Relaxed structures from a DFT study of NH2 adsorbed on Rh(111) precovered with 1.9 acac per nm²

They can include metastable forms and reference structures, such as a clean host or a free molecule. Learned potentials proposed many of the starting structures, and made any amorphous part.

A slab (C15H23NO6Rh100), relaxed in rev-vdW-DF2 with the first 50 atoms held:
145
Lattice="13.4753 0 0 -6.7377 11.67 0 0 0 25" pbc="T T F"
Rh 0 1.556 6
Rh 2.695 1.556 6
Rh 5.39 1.556 6
Rh 8.085 1.556 6
Rh 10.78 1.556 6
Rh -1.347 3.89 6
Rh 1.348 3.89 6
Rh 4.043 3.89 6
Rh 6.738 3.89 6
Rh 9.433 3.89 6
Rh -2.695 6.224 6
Rh 0 6.224 6
Rh 2.695 6.224 6
Rh 5.39 6.224 6
Rh 8.085 6.224 6
Rh -4.043 8.558 6
Rh -1.347 8.558 6
Rh 1.348 8.558 6
Rh 4.043 8.558 6
Rh 6.738 8.558 6
Rh -5.39 10.892 6
Rh -2.695 10.892 6
Rh 0 10.892 6
Rh 2.695 10.892 6
Rh 5.39 10.892 6
Rh 1.348 0.778 8.2
Rh 4.043 0.778 8.2
Rh 6.738 0.778 8.2
Rh 9.433 0.778 8.2
Rh 12.128 0.778 8.2
Rh 0 3.112 8.2
Rh 2.695 3.112 8.2
Rh 5.39 3.112 8.2
Rh 8.085 3.112 8.2
Rh 10.78 3.112 8.2
Rh -1.347 5.446 8.2
Rh 1.348 5.446 8.2
Rh 4.043 5.446 8.2
Rh 6.738 5.446 8.2
Rh 9.433 5.446 8.2
Rh -2.695 7.78 8.2
Rh 0 7.78 8.2
Rh 2.695 7.78 8.2
Rh 5.39 7.78 8.2
Rh 8.085 7.78 8.2
Rh -4.043 10.114 8.2
Rh -1.347 10.114 8.2
Rh 1.348 10.114 8.2
Rh 4.043 10.114 8.2
Rh 6.738 10.114 8.2
Rh 2.698 -0.001 10.35
Rh -0.003 4.672 10.346
Rh 1.352 7.005 10.347
Rh 6.745 6.997 10.347
Rh -5.388 9.334 10.348
Rh 2.691 9.341 10.35
Rh 10.796 0.005 10.361
Rh 1.333 2.33 10.369
Rh 4.044 2.34 10.358
Rh 6.734 2.31 10.379
Rh 9.43 2.315 10.403
Rh 12.124 2.327 10.365
Rh 2.718 4.652 10.381
Rh 5.396 4.657 10.357
Rh 8.083 4.653 10.355
Rh 10.771 4.675 10.385
Rh -1.359 7.012 10.374
Rh 4.065 6.998 10.389
Rh 9.424 6.973 10.407
Rh -2.695 9.33 10.353
Rh -0.028 9.336 10.42
Rh 5.394 9.349 10.356
Rh -6.721 11.668 10.419
Rh -1.354 11.665 10.42
Rh 1.353 11.654 10.38
Rh 2.671 1.6 12.489
Rh 5.353 1.599 12.546
Rh -1.336 3.922 12.507
Rh 1.343 3.921 12.512
Rh 9.417 3.877 12.517
Rh 0.024 6.219 12.503
Rh 2.691 6.231 12.516
Rh 5.392 6.3 12.55
Rh 1.343 8.532 12.512
Rh -4.062 8.554 12.537
Rh 4.024 8.552 12.522
Rh 6.727 8.599 12.495
Rh 2.724 10.834 12.52
Rh -2.719 10.95 12.542
Rh 8.09 1.529 12.616
Rh 0.019 1.575 12.585
Rh 10.795 1.597 12.622
Rh 6.752 3.888 12.557
Rh -2.718 6.217 12.604
Rh 8.046 6.228 12.591
Rh -5.366 10.89 12.592
Rh 0.023 10.903 12.619
Rh 5.382 10.892 12.624
Rh 4.043 3.918 12.717
Rh -1.356 8.57 12.705
N 7.435 0.367 14.203
O 6.583 5.938 14.271
O -3.924 10.571 14.275
C 6.377 4.581 14.504
C -3.703 9.217 14.495
O 3.309 10.524 14.467
O 5.107 1.88 14.577
O -2.425 6.52 14.616
C 4.496 11.183 14.584
C 11.009 0.996 14.673
O -0.175 1.699 14.664
C 4.918 4.284 14.664
C -2.244 8.929 14.653
H 6.704 0.794 14.787
C 4.372 2.965 14.797
C -1.705 7.61 14.818
H 1.434 11.58 14.757
C 12.059 1.94 14.93
H 10.045 1.256 15.135
H 4.34 5.1 15.119
H -1.667 9.749 15.103
H 2.528 1.889 15.153
H -1.204 4.072 15.228
H 0.155 6.577 15.191
H 7.774 8.778 15.193
H 8.372 4.284 15.269
H 5.523 9.465 15.388
C 7.335 4.026 15.537
C -4.659 8.598 15.491
C 3.099 2.735 15.571
H 7.239 2.935 15.613
H 2.456 3.625 15.585
C -0.435 7.41 15.61
H 8.983 7.516 15.564
H 0.189 8.314 15.627
C 5.438 10.543 15.587
H 6.431 11.009 15.561
C -1.712 3.208 15.688
H 10.689 3.419 15.755
H 7.106 4.477 16.52
H -4.496 9.061 16.482
H 3.366 2.465 16.609
H -0.71 7.139 16.645
H 5.01 10.672 16.6
H -1.302 3.092 16.707

A slab (C15H23NO6Rh100), relaxed in rev-vdW-DF2 with the first 50 atoms held:
145
Lattice="13.4753 0 0 -6.7377 11.67 0 0 0 25" pbc="T T F"
Rh 0 1.556 6
Rh 2.695 1.556 6
Rh 5.39 1.556 6
Rh 8.085 1.556 6
Rh 10.78 1.556 6
Rh -1.347 3.89 6
Rh 1.348 3.89 6
Rh 4.043 3.89 6
Rh 6.738 3.89 6
Rh 9.433 3.89 6
Rh -2.695 6.224 6
Rh 0 6.224 6
Rh 2.695 6.224 6
Rh 5.39 6.224 6
Rh 8.085 6.224 6
Rh -4.043 8.558 6
Rh -1.347 8.558 6
Rh 1.348 8.558 6
Rh 4.043 8.558 6
Rh 6.738 8.558 6
Rh -5.39 10.892 6
Rh -2.695 10.892 6
Rh 0 10.892 6
Rh 2.695 10.892 6
Rh 5.39 10.892 6
Rh 1.348 0.778 8.2
Rh 4.043 0.778 8.2
Rh 6.738 0.778 8.2
Rh 9.433 0.778 8.2
Rh 12.128 0.778 8.2
Rh 0 3.112 8.2
Rh 2.695 3.112 8.2
Rh 5.39 3.112 8.2
Rh 8.085 3.112 8.2
Rh 10.78 3.112 8.2
Rh -1.347 5.446 8.2
Rh 1.348 5.446 8.2
Rh 4.043 5.446 8.2
Rh 6.738 5.446 8.2
Rh 9.433 5.446 8.2
Rh -2.695 7.78 8.2
Rh 0 7.78 8.2
Rh 2.695 7.78 8.2
Rh 5.39 7.78 8.2
Rh 8.085 7.78 8.2
Rh -4.043 10.114 8.2
Rh -1.347 10.114 8.2
Rh 1.348 10.114 8.2
Rh 4.043 10.114 8.2
Rh 6.738 10.114 8.2
Rh 5.383 4.664 10.339
Rh 5.393 9.337 10.35
Rh 2.701 0.019 10.383
Rh 10.785 0.013 10.364
Rh 1.357 2.336 10.363
Rh 4.048 2.33 10.358
Rh 6.755 2.312 10.377
Rh 9.434 2.326 10.363
Rh 12.122 2.326 10.375
Rh 8.054 4.644 10.392
Rh -2.7 4.677 10.377
Rh 0.012 4.668 10.377
Rh 2.679 4.667 10.364
Rh -4.035 6.989 10.369
Rh -1.354 7.003 10.366
Rh 1.348 7.041 10.392
Rh 4.038 7.007 10.355
Rh 6.743 7.003 10.354
Rh -2.703 9.337 10.363
Rh -0.019 9.327 10.385
Rh 2.709 9.337 10.386
Rh 8.079 9.325 10.384
Rh -6.701 11.653 10.384
Rh -1.348 11.664 10.441
Rh 1.349 11.656 10.361
Rh 5.447 1.54 12.546
Rh -0.003 1.559 12.501
Rh -1.347 3.894 12.511
Rh 4.035 3.93 12.54
Rh 9.426 3.901 12.506
Rh 0.007 6.223 12.504
Rh 2.697 6.243 12.52
Rh 5.391 6.187 12.474
Rh 8.059 6.203 12.525
Rh -2.713 10.949 12.55
Rh 5.416 10.929 12.493
Rh 10.803 1.556 12.587
Rh 1.343 3.921 12.588
Rh 6.719 3.869 12.601
Rh -2.721 6.202 12.588
Rh -4.092 8.518 12.552
Rh 4.068 8.547 12.614
Rh 1.356 8.575 12.601
Rh 6.707 8.555 12.615
Rh -0.046 10.847 12.553
Rh -5.372 10.892 12.613
Rh 2.739 10.885 12.558
Rh 8.132 1.542 12.661
Rh 2.685 1.609 12.675
Rh -1.393 8.52 12.668
N 5.39 8.51 14.203
O 5.665 2.749 14.289
O 0.874 10.09 14.293
O -3.863 10.529 14.288
C 4.393 3.267 14.497
C -3.668 9.171 14.508
C 1.954 10.932 14.515
C 8.262 0.692 14.638
O 10.484 1.616 14.626
C 3.377 2.177 14.647
O 1.449 3.618 14.623
O -2.495 6.451 14.62
C -2.213 8.842 14.638
C -1.739 7.502 14.843
H 5.397 7.671 14.793
H 5.381 9.344 14.8
C 9.2 1.759 14.851
C 1.981 2.44 14.855
H 7.264 0.838 15.076
H 3.76 1.246 15.089
H -1.597 9.64 15.078
H 9.321 3.877 15.247
H 0.048 6.36 15.24
H 0.099 1.471 15.262
H 5.154 5.133 15.256
H 7.844 8.912 15.364
H 3.1 9.344 15.414
C 4.379 4.393 15.51
H 3.396 4.881 15.537
H 1.547 0.463 15.639
C 1.132 1.479 15.647
C 8.801 2.984 15.633
H 7.716 3.145 15.62
C -0.478 7.248 15.628
H 8.939 7.509 15.585
H 0.192 8.117 15.62
C -4.596 8.606 15.564
C 2.881 10.406 15.591
H 3.812 10.99 15.618
H 4.604 3.983 16.513
H -4.293 8.998 16.554
H 2.382 10.502 16.574
H 1.089 1.847 16.689
H 9.136 2.84 16.676
H -0.77 7.023 16.67

A slab (C15H23NO6Rh100), relaxed in rev-vdW-DF2 with the first 50 atoms held:
145
Lattice="13.4753 0 0 -6.7377 11.67 0 0 0 25" pbc="T T F"
Rh 0 1.556 6
Rh 2.695 1.556 6
Rh 5.39 1.556 6
Rh 8.085 1.556 6
Rh 10.78 1.556 6
Rh -1.347 3.89 6
Rh 1.348 3.89 6
Rh 4.043 3.89 6
Rh 6.738 3.89 6
Rh 9.433 3.89 6
Rh -2.695 6.224 6
Rh 0 6.224 6
Rh 2.695 6.224 6
Rh 5.39 6.224 6
Rh 8.085 6.224 6
Rh -4.043 8.558 6
Rh -1.347 8.558 6
Rh 1.348 8.558 6
Rh 4.043 8.558 6
Rh 6.738 8.558 6
Rh -5.39 10.892 6
Rh -2.695 10.892 6
Rh 0 10.892 6
Rh 2.695 10.892 6
Rh 5.39 10.892 6
Rh 1.348 0.778 8.2
Rh 4.043 0.778 8.2
Rh 6.738 0.778 8.2
Rh 9.433 0.778 8.2
Rh 12.128 0.778 8.2
Rh 0 3.112 8.2
Rh 2.695 3.112 8.2
Rh 5.39 3.112 8.2
Rh 8.085 3.112 8.2
Rh 10.78 3.112 8.2
Rh -1.347 5.446 8.2
Rh 1.348 5.446 8.2
Rh 4.043 5.446 8.2
Rh 6.738 5.446 8.2
Rh 9.433 5.446 8.2
Rh -2.695 7.78 8.2
Rh 0 7.78 8.2
Rh 2.695 7.78 8.2
Rh 5.39 7.78 8.2
Rh 8.085 7.78 8.2
Rh -4.043 10.114 8.2
Rh -1.347 10.114 8.2
Rh 1.348 10.114 8.2
Rh 4.043 10.114 8.2
Rh 6.738 10.114 8.2
Rh 6.74 2.331 10.35
Rh -0.001 4.671 10.348
Rh 2.699 4.68 10.347
Rh 5.395 4.671 10.34
Rh -5.385 9.337 10.346
Rh 1.345 11.666 10.341
Rh 0.003 0 10.353
Rh 2.707 0.005 10.375
Rh 4.027 2.328 10.36
Rh 12.113 2.334 10.354
Rh 1.361 2.363 10.414
Rh 8.11 4.65 10.367
Rh 10.771 4.669 10.379
Rh -4.034 6.999 10.358
Rh -1.354 6.996 10.427
Rh 1.346 7.01 10.356
Rh 4.049 7.032 10.367
Rh 6.744 7.007 10.353
Rh -2.701 9.343 10.427
Rh 0.005 9.333 10.424
Rh 2.696 9.324 10.369
Rh -1.353 11.664 10.357
Rh 4.048 11.662 10.353
Rh 9.419 2.32 10.456
Rh 5.407 9.329 10.456
Rh 0.023 1.586 12.48
Rh 5.385 1.595 12.539
Rh -1.364 3.861 12.501
Rh 4.067 3.901 12.498
Rh 6.721 3.911 12.502
Rh -0.058 6.182 12.549
Rh 2.726 6.215 12.535
Rh 5.382 6.205 12.501
Rh 8.053 6.205 12.541
Rh -4.048 8.618 12.548
Rh -1.356 8.556 12.532
Rh -5.403 10.925 12.5
Rh 0.04 10.867 12.542
Rh 2.677 10.868 12.474
Rh 8.055 1.521 12.598
Rh 10.786 1.517 12.633
Rh 2.702 1.597 12.589
Rh 1.335 3.923 12.598
Rh 9.407 3.863 12.601
Rh 4.06 8.541 12.606
Rh 6.771 8.574 12.602
Rh 5.394 10.92 12.612
Rh -2.733 6.218 12.724
Rh 1.348 8.521 12.73
Rh -2.686 10.926 12.724
N 11.53 0.405 14.218
O 7.06 0.453 14.265
O 0.914 5.289 14.255
O 8.204 8.236 14.262
C 5.79 0.974 14.491
C 1.988 6.147 14.483
C 8.387 6.877 14.491
O 2.827 1.288 14.619
O 9.579 4.157 14.629
O 3.663 8.65 14.628
C -3.637 6.552 14.666
C 1.505 7.552 14.658
C -1.954 11.548 14.665
H 12.254 0.841 14.798
H 4.11 11.615 14.83
C 3.383 0.121 14.863
C 10.323 5.216 14.863
C 2.367 8.681 14.864
H -3.048 7.351 15.139
H 0.512 7.627 15.123
H -1.555 10.64 15.139
H 6.535 2.866 15.218
H 3.29 4.588 15.215
H 6.376 6.584 15.219
H -1.319 4.145 15.255
H -5.192 10.73 15.267
H 2.16 10.799 15.291
C 5.789 2.105 15.498
C 2.975 5.606 15.494
C 7.406 6.314 15.498
H 4.796 2.568 15.56
H 7.497 5.221 15.558
H 3.857 6.258 15.559
C -1.914 4.968 15.684
C 1.893 9.823 15.727
C -4.181 10.842 15.69
H -1.277 5.857 15.762
H -3.723 9.848 15.77
H 0.805 9.812 15.869
H 6.061 1.704 16.493
H 2.489 5.558 16.487
H 7.621 6.747 16.493
H -2.235 4.657 16.694
H 2.39 9.736 16.709
H -4.287 11.278 16.7
